Relaxed structures from a DFT study of these cases:
- the reaction OH* + BuNH2 → C4H10N* + H2O (BuNH2 = butylamine) on methylated amorphous SiO2 (a model of SiOCH), with 2.8 Si-CH3 and 1.4 OH per nm²
- the reaction BuNH2 → C4H10N* + H* (by N-H scission, opening one of the surface's Si-O bonds; BuNH2 = butylamine) on methylated amorphous SiO2 (a model of SiOCH), with 2.8 Si-CH3 and 1.4 OH per nm²
- butylamine adsorbed on methylated amorphous SiO2 (a model of SiOCH), with 2.8 Si-CH3 and 1.4 OH per nm²

They can include metastable forms and reference structures, such as a clean host or a free molecule. Learned potentials proposed many of the starting structures, and made any amorphous part.

A slab (C8H31NO56Si29), relaxed in r2SCAN+rVV10 with the first 34 atoms held:
125
Lattice="12.0481 0 0 -0.1842 12.0409 0 0 0 32.5" pbc="T T F"
H 6.495 8.504 6
H 1.397 2.37 6.221
H 5.891 4.253 6.189
H 11.44 11.547 6.236
O 0.269 11.59 6.618
O 0.771 2.226 6.933
O 8.161 3.645 7.092
H 10.634 4.226 7.212
Si 6.606 3.958 7.436
Si 6.571 8.685 7.449
Si 0.771 0.764 7.654
O 7.192 10.182 7.744
H 2.94 4.14 7.884
Si 9.444 3.98 8.027
O 5.941 2.668 8.148
O 7.549 7.546 8.092
O 5.076 8.57 8.086
O 2.237 0.405 8.21
O 6.488 5.182 8.481
O 9.145 0.083 8.704
O 11.695 0.874 8.784
O 9.067 5.368 8.81
O 3.884 10.753 8.875
O 9.703 2.679 8.951
Si 7.654 6.183 8.968
Si 7.948 10.878 9
Si 3.326 0.06 9.346
Si 10.2 1.178 9.301
Si 4.285 9.267 9.312
O 8.806 9.659 9.647
O 2.968 8.441 9.835
O 6.863 11.426 10.101
O 5.329 9.28 10.562
O 2.308 11.819 10.685
Si 3.01 4.293 9.33
O 3.002 5.889 9.466
O 4.473 1.164 9.664
Si 5.366 2.516 9.67
O 4.378 3.744 9.99
O 1.796 3.588 10.146
O 7.311 6.462 10.518
Si 2.848 7.022 10.575
O 6.537 2.639 10.806
O 10.32 1.081 10.904
Si 9.202 9.487 11.214
O 1.405 6.799 11.284
O 10.679 10.034 11.486
O 11.725 3.242 11.55
O 4.139 7.025 11.573
Si 1.294 3.307 11.663
O 9.023 7.972 11.719
Si 7.088 11.47 11.715
Si 10.465 2.313 11.945
O 9.044 3.15 11.88
Si 4.976 8.39 11.912
Si 7.575 2.418 12.037
Si 7.684 7.09 11.952
Si 2.002 0.294 12.13
O 7.922 0.852 12.054
O 8.171 10.353 12.097
O 1.975 1.928 12.219
O 0.314 11.835 12.336
O 6.413 7.958 12.516
O 1.681 4.577 12.629
Si 1.157 6.124 12.744
O 5.858 11.273 12.748
Si 11.429 10.612 12.794
O 3.986 9.234 12.869
O 8.019 5.966 13.037
O 0.281 9.359 13.286
O 2.736 11.603 13.251
O 10.758 1.798 13.43
O 11.701 6.133 13.354
O 7.056 2.769 13.533
H 9.224 3.88 13.741
O 1.937 7.169 13.734
Si 3.363 10.272 13.941
O 10.41 11.234 13.9
Si 1.135 8.473 14.337
Si 5.955 11.269 14.414
Si 10.312 0.693 14.541
O 9.182 4.274 14.622
Si 8.517 5.766 14.576
H 7.026 9.133 14.75
H 8.261 10.386 14.707
O 8.741 0.997 14.789
H 4.399 3.18 14.759
H 2.852 4.011 14.769
O 6.189 0.753 14.932
Si 7.37 1.871 14.901
Si 11.315 6.471 14.94
O 2.27 9.496 14.878
O 4.519 10.725 14.95
O 9.726 6.797 14.971
C 7.26 10.153 15.061
C 3.698 3.726 15.397
H 6.246 5.467 15.418
O 0.074 7.849 15.386
H 3.132 1.029 15.478
H 1.617 1.929 15.516
H 11.473 4.148 15.749
H 4.185 4.645 15.732
C 7.114 6.049 15.726
H 6.837 7.105 15.703
O 11.097 0.882 15.911
H 0.919 5.063 16.033
C 11.875 5.115 16.049
C 2.483 1.633 16.121
H 11.912 0.332 16.169
H 7.254 10.189 16.154
H 1.578 11.082 16.237
C 7.263 2.775 16.493
H 6.384 3.418 16.538
C 3.241 2.874 16.571
H 8.152 3.365 16.697
H 7.363 5.792 16.756
N 1.016 11.693 16.823
H 11.573 5.31 17.081
H 4.105 2.571 17.174
H 2.598 3.468 17.232
C 2.004 0.794 17.292
H 7.161 2.018 17.275
H 0.712 11.126 17.607
H 2.866 0.471 17.89
H 1.363 1.4 17.939

A slab (C8H31NO56Si29), relaxed in r2SCAN+rVV10 with the first 34 atoms held:
125
Lattice="12.0481 0 0 -0.1842 12.0409 0 0 0 32.5" pbc="T T F"
H 6.495 8.504 6
H 1.397 2.37 6.221
H 5.891 4.253 6.189
H 11.44 11.547 6.236
O 0.269 11.59 6.618
O 0.771 2.226 6.933
O 8.161 3.645 7.092
H 10.634 4.226 7.212
Si 6.606 3.958 7.436
Si 6.571 8.685 7.449
Si 0.771 0.764 7.654
O 7.192 10.182 7.744
H 2.94 4.14 7.884
Si 9.444 3.98 8.027
O 5.941 2.668 8.148
O 7.549 7.546 8.092
O 5.076 8.57 8.086
O 2.237 0.405 8.21
O 6.488 5.182 8.481
O 9.145 0.083 8.704
O 11.695 0.874 8.784
O 9.067 5.368 8.81
O 3.884 10.753 8.875
O 9.703 2.679 8.951
Si 7.654 6.183 8.968
Si 7.948 10.878 9
Si 3.326 0.06 9.346
Si 10.2 1.178 9.301
Si 4.285 9.267 9.312
O 8.806 9.659 9.647
O 2.968 8.441 9.835
O 6.863 11.426 10.101
O 5.329 9.28 10.562
O 2.308 11.819 10.685
Si 3.011 4.295 9.331
O 3 5.89 9.472
O 4.472 1.165 9.664
Si 5.367 2.516 9.671
O 4.381 3.745 9.99
O 1.799 3.588 10.148
O 7.305 6.464 10.516
Si 2.845 7.024 10.58
O 6.536 2.636 10.809
O 10.321 1.083 10.904
Si 9.199 9.483 11.215
O 1.402 6.801 11.29
O 11.724 3.246 11.545
O 10.676 10.031 11.484
O 4.133 7.029 11.581
Si 1.291 3.312 11.663
O 9.017 7.968 11.72
Si 7.09 11.469 11.715
Si 10.465 2.316 11.945
O 9.043 3.15 11.884
Si 4.97 8.396 11.913
Si 7.576 2.416 12.04
Si 7.673 7.091 11.953
Si 1.998 0.296 12.125
O 7.926 0.85 12.054
O 8.169 10.35 12.098
O 1.971 1.931 12.224
O 0.31 11.839 12.329
O 6.406 7.964 12.517
O 1.675 4.579 12.634
O 5.858 11.273 12.745
Si 1.15 6.129 12.751
Si 11.426 10.613 12.791
O 3.976 9.247 12.86
O 7.989 5.965 13.04
O 0.286 9.366 13.277
O 2.727 11.619 13.265
O 10.77 1.803 13.43
O 11.694 6.13 13.36
O 7.055 2.761 13.537
O 1.928 7.173 13.744
H 9.218 3.9 13.759
Si 3.358 10.272 13.947
O 10.409 11.243 13.893
Si 1.131 8.486 14.343
Si 5.962 11.257 14.412
Si 10.319 0.699 14.544
O 9.154 4.292 14.64
Si 8.495 5.787 14.581
H 3.738 2.005 14.656
H 3.028 4.454 14.727
H 7.05 9.121 14.689
H 8.268 10.389 14.738
O 8.75 0.993 14.796
O 6.21 0.737 14.936
Si 7.377 1.864 14.905
H 4.726 4.14 14.926
Si 11.291 6.498 14.936
O 9.704 6.831 14.941
O 2.266 9.506 14.879
O 4.52 10.727 14.946
H 1.379 2.628 15.071
C 7.26 10.129 15.05
H 2.1 0.297 15.251
C 3.756 4.022 15.419
O 0.057 7.867 15.379
H 6.214 5.574 15.458
C 3.466 2.531 15.578
H 11.383 4.195 15.821
C 7.122 6.095 15.758
H 6.904 7.165 15.78
O 11.094 0.88 15.921
C 2.005 2.237 15.88
H 0.051 0.752 15.985
N 1.689 0.806 16.027
H 0.861 5.077 16.045
C 11.82 5.16 16.078
H 7.22 10.12 16.142
H 4.099 2.105 16.366
C 7.266 2.778 16.49
H 6.431 3.477 16.5
H 3.916 5.863 16.567
H 8.183 3.315 16.718
C 3.746 4.797 16.732
H 1.674 2.738 16.793
H 7.38 5.791 16.773
H 2.121 0.432 16.865
H 11.544 5.406 17.107
H 7.09 2.037 17.274
H 2.793 4.698 17.256
H 4.524 4.437 17.411

A slab (C8H31NO56Si29), relaxed in r2SCAN+rVV10 with the first 34 atoms held:
125
Lattice="12.0481 0 0 -0.1842 12.0409 0 0 0 32.5" pbc="T T F"
H 6.495 8.504 6
H 1.397 2.37 6.221
H 5.891 4.253 6.189
H 11.44 11.547 6.236
O 0.269 11.59 6.618
O 0.771 2.226 6.933
O 8.161 3.645 7.092
H 10.634 4.226 7.212
Si 6.606 3.958 7.436
Si 6.571 8.685 7.449
Si 0.771 0.764 7.654
O 7.192 10.182 7.744
H 2.94 4.14 7.884
Si 9.444 3.98 8.027
O 5.941 2.668 8.148
O 7.549 7.546 8.092
O 5.076 8.57 8.086
O 2.237 0.405 8.21
O 6.488 5.182 8.481
O 9.145 0.083 8.704
O 11.695 0.874 8.784
O 9.067 5.368 8.81
O 3.884 10.753 8.875
O 9.703 2.679 8.951
Si 7.654 6.183 8.968
Si 7.948 10.878 9
Si 3.326 0.06 9.346
Si 10.2 1.178 9.301
Si 4.285 9.267 9.312
O 8.806 9.659 9.647
O 2.968 8.441 9.835
O 6.863 11.426 10.101
O 5.329 9.28 10.562
O 2.308 11.819 10.685
Si 3.013 4.298 9.33
O 3.006 5.893 9.466
O 4.472 1.164 9.664
Si 5.367 2.516 9.671
O 4.38 3.746 9.989
O 1.799 3.601 10.151
O 7.304 6.467 10.513
Si 2.848 7.023 10.579
O 6.535 2.635 10.811
O 10.321 1.083 10.903
Si 9.197 9.487 11.216
O 1.409 6.794 11.294
O 11.725 3.249 11.543
O 10.669 10.043 11.496
O 4.139 7.026 11.576
Si 1.293 3.315 11.665
O 9.02 7.97 11.719
Si 7.086 11.47 11.716
Si 10.466 2.319 11.941
O 9.042 3.15 11.879
Si 7.678 7.091 11.948
Si 4.974 8.393 11.913
Si 7.576 2.416 12.041
Si 2 0.295 12.126
O 7.924 0.85 12.058
O 8.163 10.349 12.099
O 1.975 1.931 12.211
O 0.31 11.843 12.332
O 6.411 7.962 12.517
O 1.678 4.574 12.646
O 5.854 11.275 12.746
Si 1.153 6.124 12.756
Si 11.425 10.623 12.801
O 3.981 9.234 12.87
O 8.001 5.954 13.023
O 0.281 9.369 13.284
O 2.728 11.602 13.251
O 10.767 1.81 13.427
O 11.693 6.133 13.358
O 7.061 2.763 13.54
H 9.228 3.886 13.745
O 1.927 7.174 13.748
Si 3.358 10.27 13.944
O 10.425 11.254 13.918
Si 1.125 8.482 14.344
Si 5.957 11.263 14.412
Si 10.332 0.718 14.556
O 9.17 4.282 14.625
Si 8.494 5.768 14.565
H 7.044 9.128 14.721
H 8.264 10.396 14.722
O 8.758 1.003 14.808
H 1.966 1.803 14.818
O 6.203 0.745 14.936
Si 7.38 1.867 14.909
Si 11.281 6.491 14.934
O 9.692 6.82 14.941
O 2.261 9.505 14.883
O 4.517 10.727 14.947
H 2.69 4.17 15.13
C 7.261 10.144 15.055
H 6.228 5.428 15.401
O 0.049 7.862 15.379
H 3.458 1.116 15.457
H 4.243 3.484 15.522
C 2.464 1.481 15.737
C 7.081 6.035 15.707
H 6.777 7.083 15.672
H 11.415 4.174 15.764
O 11.111 0.934 15.924
H 1.667 11.557 15.922
C 3.307 3.838 15.971
H 0.038 0.706 16.09
H 0.845 5.101 16.09
C 11.803 5.145 16.07
H 7.238 10.161 16.147
N 1.642 0.415 16.346
H 3.992 5.864 16.372
C 7.262 2.768 16.504
H 6.373 3.396 16.56
C 2.612 2.671 16.665
H 8.142 3.373 16.706
H 7.327 5.794 16.742
C 3.588 5.005 16.909
H 1.624 2.985 17.021
H 11.466 5.348 17.089
H 1.883 0.317 17.327
H 7.179 2.006 17.283
H 2.676 5.331 17.416
H 3.189 2.373 17.55
H 4.306 4.724 17.683

A slab (C8H31NO56Si29), relaxed in r2SCAN+rVV10 with the first 34 atoms held:
125
Lattice="12.0481 0 0 -0.1842 12.0409 0 0 0 32.5" pbc="T T F"
H 6.495 8.504 6
H 1.397 2.37 6.221
H 5.891 4.253 6.189
H 11.44 11.547 6.236
O 0.269 11.59 6.618
O 0.771 2.226 6.933
O 8.161 3.645 7.092
H 10.634 4.226 7.212
Si 6.606 3.958 7.436
Si 6.571 8.685 7.449
Si 0.771 0.764 7.654
O 7.192 10.182 7.744
H 2.94 4.14 7.884
Si 9.444 3.98 8.027
O 5.941 2.668 8.148
O 7.549 7.546 8.092
O 5.076 8.57 8.086
O 2.237 0.405 8.21
O 6.488 5.182 8.481
O 9.145 0.083 8.704
O 11.695 0.874 8.784
O 9.067 5.368 8.81
O 3.884 10.753 8.875
O 9.703 2.679 8.951
Si 7.654 6.183 8.968
Si 7.948 10.878 9
Si 3.326 0.06 9.346
Si 10.2 1.178 9.301
Si 4.285 9.267 9.312
O 8.806 9.659 9.647
O 2.968 8.441 9.835
O 6.863 11.426 10.101
O 5.329 9.28 10.562
O 2.308 11.819 10.685
Si 3.01 4.294 9.331
O 3.003 5.889 9.471
O 4.473 1.164 9.664
Si 5.367 2.516 9.671
O 4.378 3.743 9.991
O 1.795 3.589 10.145
O 7.307 6.463 10.517
Si 2.847 7.024 10.579
O 6.536 2.639 10.808
O 10.32 1.079 10.903
Si 9.201 9.482 11.213
O 1.404 6.803 11.287
O 11.722 3.241 11.549
O 10.682 10.021 11.475
O 4.134 7.03 11.581
Si 1.29 3.311 11.661
O 9.017 7.968 11.721
Si 7.091 11.468 11.715
Si 10.466 2.309 11.947
O 9.046 3.147 11.884
Si 4.971 8.396 11.914
O 7.925 0.851 12.05
Si 7.577 2.416 12.037
Si 7.675 7.09 11.954
Si 1.999 0.296 12.128
O 8.174 10.352 12.097
O 1.971 1.932 12.221
O 0.311 11.836 12.322
O 6.408 7.964 12.518
O 1.674 4.579 12.628
Si 1.153 6.129 12.747
O 5.861 11.273 12.748
Si 11.435 10.603 12.779
O 3.979 9.247 12.864
O 7.995 5.964 13.041
O 11.693 6.139 13.347
O 0.298 9.358 13.267
O 2.726 11.62 13.266
O 10.765 1.789 13.43
O 7.062 2.76 13.537
H 9.221 3.891 13.745
O 1.933 7.169 13.743
Si 3.355 10.278 13.943
O 10.412 11.22 13.882
Si 1.136 8.481 14.34
Si 5.955 11.262 14.414
Si 10.315 0.673 14.531
O 9.168 4.281 14.628
Si 8.503 5.774 14.58
H 2.883 3.937 14.688
H 7.024 9.122 14.712
H 8.257 10.376 14.736
O 8.745 0.967 14.78
H 4.609 3.633 14.77
O 6.198 0.746 14.935
Si 7.384 1.856 14.9
Si 11.3 6.49 14.928
O 2.268 9.503 14.881
O 4.513 10.734 14.948
O 9.711 6.814 14.953
H 2.073 1.887 15.111
C 7.249 10.132 15.059
H 3.956 5.216 15.218
C 3.779 4.14 15.273
O 0.059 7.863 15.375
H 6.234 5.503 15.464
H 11.452 4.168 15.731
C 7.123 6.063 15.754
H 6.868 7.125 15.752
O 11.08 0.841 15.916
H 0.897 5.085 16.026
C 11.853 5.133 16.04
H 2.015 11.762 16.035
H 12.029 0.528 16.06
C 2.031 1.773 16.197
H 7.217 10.136 16.151
H 4.173 1.595 16.374
N 1.582 0.399 16.468
H 1.241 2.445 16.549
C 7.309 2.762 16.491
H 6.508 3.498 16.504
H 8.25 3.257 16.72
C 3.63 3.666 16.714
C 3.358 2.167 16.833
H 7.394 5.79 16.774
H 11.547 5.324 17.071
H 2.811 4.212 17.196
H 7.098 2.025 17.27
H 4.529 3.917 17.284
H 1.615 0.214 17.466
H 3.331 1.89 17.894

A slab (C8H31NO56Si29), relaxed in r2SCAN+rVV10 with the first 34 atoms held:
125
Lattice="12.0481 0 0 -0.1842 12.0409 0 0 0 32.5" pbc="T T F"
H 6.495 8.504 6
H 1.397 2.37 6.221
H 5.891 4.253 6.189
H 11.44 11.547 6.236
O 0.269 11.59 6.618
O 0.771 2.226 6.933
O 8.161 3.645 7.092
H 10.634 4.226 7.212
Si 6.606 3.958 7.436
Si 6.571 8.685 7.449
Si 0.771 0.764 7.654
O 7.192 10.182 7.744
H 2.94 4.14 7.884
Si 9.444 3.98 8.027
O 5.941 2.668 8.148
O 7.549 7.546 8.092
O 5.076 8.57 8.086
O 2.237 0.405 8.21
O 6.488 5.182 8.481
O 9.145 0.083 8.704
O 11.695 0.874 8.784
O 9.067 5.368 8.81
O 3.884 10.753 8.875
O 9.703 2.679 8.951
Si 7.654 6.183 8.968
Si 7.948 10.878 9
Si 3.326 0.06 9.346
Si 10.2 1.178 9.301
Si 4.285 9.267 9.312
O 8.806 9.659 9.647
O 2.968 8.441 9.835
O 6.863 11.426 10.101
O 5.329 9.28 10.562
O 2.308 11.819 10.685
Si 3.013 4.296 9.333
O 2.998 5.892 9.471
O 4.472 1.166 9.664
Si 5.369 2.517 9.672
O 4.385 3.749 9.988
O 1.807 3.592 10.161
O 7.297 6.471 10.511
Si 2.846 7.023 10.583
O 6.536 2.636 10.814
O 10.328 1.086 10.902
Si 9.202 9.484 11.214
O 1.411 6.791 11.309
O 10.68 10.027 11.486
O 11.734 3.253 11.554
O 4.138 7.028 11.579
Si 1.303 3.311 11.677
O 9.019 7.968 11.716
Si 7.093 11.471 11.715
Si 10.472 2.321 11.939
O 9.048 3.153 11.877
Si 7.673 7.094 11.944
Si 4.973 8.395 11.914
O 7.934 0.85 12.049
Si 7.583 2.415 12.04
Si 2.005 0.292 12.13
O 8.173 10.351 12.097
O 1.977 1.926 12.229
O 0.318 11.831 12.329
O 6.411 7.967 12.518
O 1.698 4.569 12.657
Si 1.167 6.115 12.772
Si 11.437 10.605 12.79
O 5.865 11.278 12.752
O 3.979 9.237 12.87
O 7.991 5.954 13.014
O 0.294 9.353 13.275
O 2.739 11.606 13.254
O 10.768 1.8 13.42
O 11.715 6.109 13.392
O 7.077 2.754 13.544
H 9.229 3.904 13.735
O 1.942 7.172 13.756
Si 3.362 10.273 13.948
O 10.429 11.232 13.903
Si 1.136 8.479 14.347
Si 5.967 11.262 14.418
Si 10.339 0.695 14.536
O 9.179 4.302 14.615
Si 8.499 5.786 14.554
H 7.038 9.122 14.735
H 8.27 10.378 14.712
O 8.768 0.973 14.8
O 6.214 0.743 14.949
Si 7.4 1.855 14.911
O 9.69 6.852 14.911
O 2.265 9.508 14.889
O 4.527 10.72 14.948
Si 11.276 6.499 14.952
C 7.268 10.139 15.058
H 3.135 0.904 15.311
H 6.235 5.459 15.382
O 0.058 7.866 15.386
H 4.218 3.202 15.474
H 2.861 5.277 15.598
H 1.719 2.846 15.655
C 7.092 6.053 15.702
H 6.799 7.105 15.683
H 11.354 4.199 15.831
O 11.135 0.906 15.899
H 0.057 0.654 16.018
C 11.707 5.178 16.153
H 7.257 10.164 16.15
C 2.765 1.093 16.319
H 0.738 5.136 16.298
H 1.64 11.306 16.299
C 3.671 3.427 16.398
N 1.595 0.224 16.546
C 2.415 2.564 16.452
C 7.341 2.77 16.5
H 6.53 3.494 16.535
C 3.396 4.921 16.482
H 4.32 5.497 16.552
H 8.282 3.275 16.704
H 7.338 5.793 16.732
H 3.588 0.844 17.001
H 11.256 5.401 17.124
H 4.33 3.128 17.221
H 7.162 2.03 17.284
H 1.889 2.742 17.399
H 2.795 5.162 17.362
H 1.376 0.21 17.537

A slab (C4H20O56Si29), relaxed in r2SCAN+rVV10 with the first 34 atoms held:
109
Lattice="12.0481 0 0 -0.1842 12.0409 0 0 0 32.5" pbc="T T F"
H 6.495 8.504 6
H 1.397 2.37 6.221
H 5.891 4.253 6.189
H 11.44 11.547 6.236
O 0.269 11.59 6.618
O 0.771 2.226 6.933
O 8.161 3.645 7.092
H 10.634 4.226 7.212
Si 6.606 3.958 7.436
Si 6.571 8.685 7.449
Si 0.771 0.764 7.654
O 7.192 10.182 7.744
H 2.94 4.14 7.884
Si 9.444 3.98 8.027
O 5.941 2.668 8.148
O 7.549 7.546 8.092
O 5.076 8.57 8.086
O 2.237 0.405 8.21
O 6.488 5.182 8.481
O 9.145 0.083 8.704
O 11.695 0.874 8.784
O 9.067 5.368 8.81
O 3.884 10.753 8.875
O 9.703 2.679 8.951
Si 7.654 6.183 8.968
Si 7.948 10.878 9
Si 3.326 0.06 9.346
Si 10.2 1.178 9.301
Si 4.285 9.267 9.312
O 8.806 9.659 9.647
O 2.968 8.441 9.835
O 6.863 11.426 10.101
O 5.329 9.28 10.562
O 2.308 11.819 10.685
Si 3.013 4.297 9.332
O 3.008 5.892 9.471
O 4.473 1.164 9.663
Si 5.367 2.515 9.67
O 4.382 3.745 9.99
O 1.8 3.596 10.151
O 7.307 6.466 10.516
Si 2.85 7.024 10.582
O 6.538 2.63 10.808
O 10.324 1.084 10.903
Si 9.203 9.482 11.211
O 1.409 6.795 11.294
O 10.683 10.028 11.474
O 11.728 3.253 11.551
O 4.137 7.032 11.582
Si 1.299 3.314 11.668
O 9.019 7.97 11.721
Si 7.092 11.467 11.715
Si 10.468 2.324 11.934
O 9.044 3.151 11.877
Si 4.969 8.402 11.919
Si 7.577 2.414 12.038
Si 7.674 7.093 11.953
Si 2.008 0.295 12.132
O 7.929 0.848 12.062
O 8.183 10.357 12.096
O 1.97 1.928 12.216
O 0.318 11.832 12.334
O 6.409 7.968 12.518
O 1.688 4.574 12.643
O 5.864 11.261 12.744
Si 1.16 6.121 12.756
Si 11.441 10.599 12.777
O 3.972 9.248 12.867
O 8 5.964 13.035
O 0.285 9.35 13.274
O 2.736 11.618 13.264
O 10.763 1.798 13.42
O 11.7 6.127 13.358
O 7.068 2.762 13.537
H 9.214 3.892 13.738
O 1.935 7.168 13.746
O 10.422 11.226 13.893
Si 3.354 10.28 13.957
Si 1.137 8.475 14.345
Si 5.963 11.248 14.411
Si 10.309 0.684 14.504
O 9.168 4.278 14.622
Si 8.5 5.771 14.576
H 7.043 9.114 14.736
H 8.273 10.37 14.706
O 8.767 1.01 14.825
O 6.217 0.732 14.923
Si 7.372 1.867 14.907
Si 11.3 6.481 14.938
O 2.259 9.505 14.882
O 4.53 10.712 14.949
O 9.71 6.808 14.954
C 7.271 10.133 15.054
H 6.227 5.473 15.429
O 0.057 7.859 15.378
C 7.101 6.052 15.729
H 6.826 7.108 15.71
H 11.436 4.168 15.766
O 11.129 0.865 15.887
H 11.92 0.343 16.024
H 0.882 5.076 16.073
C 11.838 5.134 16.067
H 7.259 10.163 16.146
C 7.242 2.77 16.496
H 6.346 3.389 16.537
H 8.114 3.384 16.703
H 7.354 5.795 16.758
H 11.518 5.339 17.091
H 7.154 2.012 17.278

A slab (C8H31NO56Si29), relaxed in r2SCAN+rVV10 with the first 34 atoms held:
125
Lattice="12.0481 0 0 -0.1842 12.0409 0 0 0 32.5" pbc="T T F"
H 6.495 8.504 6
H 1.397 2.37 6.221
H 5.891 4.253 6.189
H 11.44 11.547 6.236
O 0.269 11.59 6.618
O 0.771 2.226 6.933
O 8.161 3.645 7.092
H 10.634 4.226 7.212
Si 6.606 3.958 7.436
Si 6.571 8.685 7.449
Si 0.771 0.764 7.654
O 7.192 10.182 7.744
H 2.94 4.14 7.884
Si 9.444 3.98 8.027
O 5.941 2.668 8.148
O 7.549 7.546 8.092
O 5.076 8.57 8.086
O 2.237 0.405 8.21
O 6.488 5.182 8.481
O 9.145 0.083 8.704
O 11.695 0.874 8.784
O 9.067 5.368 8.81
O 3.884 10.753 8.875
O 9.703 2.679 8.951
Si 7.654 6.183 8.968
Si 7.948 10.878 9
Si 3.326 0.06 9.346
Si 10.2 1.178 9.301
Si 4.285 9.267 9.312
O 8.806 9.659 9.647
O 2.968 8.441 9.835
O 6.863 11.426 10.101
O 5.329 9.28 10.562
O 2.308 11.819 10.685
Si 2.946 4.275 9.352
O 2.975 5.871 9.502
Si 5.344 2.52 9.644
O 4.484 1.149 9.661
O 4.313 3.702 10.001
O 1.709 3.596 10.184
O 7.351 6.458 10.526
Si 2.856 7.027 10.595
O 6.604 2.681 10.651
O 10.258 1.055 10.906
Si 9.277 9.513 11.195
O 1.439 6.803 11.349
O 10.814 9.914 11.412
O 4.148 7.049 11.588
Si 1.273 3.269 11.724
O 9.021 8.027 11.746
Si 7.151 11.509 11.713
O 11.706 3.092 11.781
Si 4.99 8.411 11.922
Si 10.373 2.205 12.041
Si 7.489 2.504 11.99
O 9.014 3.142 11.957
Si 7.709 7.105 11.955
Si 2.044 0.287 12.145
O 7.786 0.94 12.138
O 8.374 10.526 12.063
O 2.027 1.916 12.236
O 0.346 11.817 12.312
O 6.432 7.966 12.492
O 1.684 4.543 12.67
Si 11.617 10.46 12.702
Si 1.212 6.102 12.797
O 5.987 11.145 12.775
O 4.059 9.257 12.93
O 8.046 6.005 13.064
O 0.591 9.276 13.1
O 6.679 3.077 13.267
O 2.789 11.618 13.263
O 11.744 6.15 13.379
O 10.42 1.533 13.498
H 9.062 3.815 13.833
O 2.033 7.086 13.821
O 10.632 10.928 13.91
H 6.634 2.473 14.02
Si 3.452 10.327 13.993
Si 1.29 8.467 14.326
Si 6.17 11.043 14.42
H 6.833 8.704 14.546
Si 10.707 0.368 14.593
Si 8.525 5.799 14.606
O 9.118 4.273 14.684
H 8.254 9.745 14.689
Si 11.355 6.557 14.94
O 2.388 9.498 14.916
O 6.96 0.39 15.005
O 9.755 6.814 14.978
C 7.205 9.631 14.972
O 4.636 10.858 14.95
O 0.097 0.615 15.308
O 0.103 7.958 15.308
H 6.215 5.696 15.428
O 9.514 0.41 15.665
H 5.69 3.593 15.7
C 7.165 6.071 15.811
H 0.184 1.361 15.903
H 11.406 4.298 15.873
H 0.934 5.104 16.049
H 7.05 7.129 16.039
H 8.281 3.074 16.057
C 11.9 5.242 16.109
H 7.146 9.551 16.059
Si 8.021 0.735 16.235
H 5.123 2.014 16.212
C 5.443 2.995 16.582
H 3.486 3.869 16.623
N 7.878 2.366 16.664
H 7.384 5.555 16.748
H 11.655 5.512 17.138
C 4.294 3.661 17.332
C 6.714 2.827 17.419
H 8.003 10.758 17.641
H 4.626 4.637 17.707
C 7.495 11.719 17.719
H 6.955 3.778 17.908
H 6.429 11.529 17.862
H 3.427 1.842 18.131
H 6.53 2.118 18.23
C 3.75 2.825 18.485
H 8.056 0.175 18.615
H 2.893 3.309 18.956
H 4.5 2.666 19.261

A slab (C4H20O56Si29), relaxed in r2SCAN+rVV10 with the first 34 atoms held:
109
Lattice="12.0481 0 0 -0.1842 12.0409 0 0 0 32.5" pbc="T T F"
H 6.495 8.504 6
H 1.397 2.37 6.221
H 5.891 4.253 6.189
H 11.44 11.547 6.236
O 0.269 11.59 6.618
O 0.771 2.226 6.933
O 8.161 3.645 7.092
H 10.634 4.226 7.212
Si 6.606 3.958 7.436
Si 6.571 8.685 7.449
Si 0.771 0.764 7.654
O 7.192 10.182 7.744
H 2.94 4.14 7.884
Si 9.444 3.98 8.027
O 5.941 2.668 8.148
O 7.549 7.546 8.092
O 5.076 8.57 8.086
O 2.237 0.405 8.21
O 6.488 5.182 8.481
O 9.145 0.083 8.704
O 11.695 0.874 8.784
O 9.067 5.368 8.81
O 3.884 10.753 8.875
O 9.703 2.679 8.951
Si 7.654 6.183 8.968
Si 7.948 10.878 9
Si 3.326 0.06 9.346
Si 10.2 1.178 9.301
Si 4.285 9.267 9.312
O 8.806 9.659 9.647
O 2.968 8.441 9.835
O 6.863 11.426 10.101
O 5.329 9.28 10.562
O 2.308 11.819 10.685
Si 3.014 4.297 9.331
O 3.009 5.892 9.47
O 4.473 1.164 9.663
Si 5.367 2.515 9.67
O 4.383 3.745 9.99
O 1.801 3.596 10.151
O 7.306 6.465 10.516
Si 2.849 7.024 10.581
O 6.537 2.627 10.809
O 10.325 1.085 10.903
Si 9.201 9.481 11.212
O 1.408 6.794 11.292
O 11.728 3.256 11.548
O 10.68 10.03 11.475
O 4.136 7.032 11.583
Si 1.299 3.315 11.668
O 9.019 7.968 11.72
Si 7.092 11.467 11.715
Si 10.468 2.327 11.932
O 9.042 3.151 11.875
Si 4.968 8.402 11.918
Si 7.578 2.412 12.039
Si 7.674 7.092 11.952
Si 2.008 0.295 12.131
O 7.932 0.846 12.064
O 8.179 10.354 12.097
O 1.968 1.928 12.216
O 0.318 11.831 12.334
O 6.408 7.967 12.517
O 1.689 4.574 12.643
O 5.862 11.264 12.743
Si 1.159 6.121 12.755
Si 11.438 10.6 12.779
O 3.973 9.249 12.866
O 8 5.963 13.034
O 0.28 9.35 13.278
O 2.735 11.62 13.264
O 10.764 1.802 13.418
O 11.7 6.127 13.359
O 7.069 2.76 13.538
H 9.213 3.891 13.743
O 1.935 7.17 13.744
O 10.42 11.231 13.893
Si 3.354 10.281 13.957
Si 1.136 8.476 14.345
Si 5.964 11.247 14.41
Si 10.311 0.689 14.505
O 9.166 4.279 14.626
Si 8.5 5.773 14.576
H 7.06 9.115 14.698
H 8.276 10.382 14.73
O 8.772 1.018 14.835
O 6.224 0.728 14.927
Si 7.374 1.869 14.911
Si 11.3 6.481 14.938
O 2.258 9.506 14.88
O 4.529 10.714 14.949
O 9.71 6.81 14.952
C 7.27 10.126 15.048
H 6.232 5.463 15.439
O 0.058 7.857 15.38
H 11.451 4.163 15.747
C 7.1 6.056 15.728
H 6.813 7.109 15.693
O 11.135 0.871 15.885
H 11.957 0.392 15.999
H 0.877 5.087 16.098
C 11.833 5.131 16.067
H 7.233 10.126 16.14
C 7.229 2.774 16.497
H 6.315 3.366 16.537
H 8.082 3.414 16.7
H 7.358 5.818 16.76
H 11.485 5.32 17.085
H 7.165 2.018 17.282
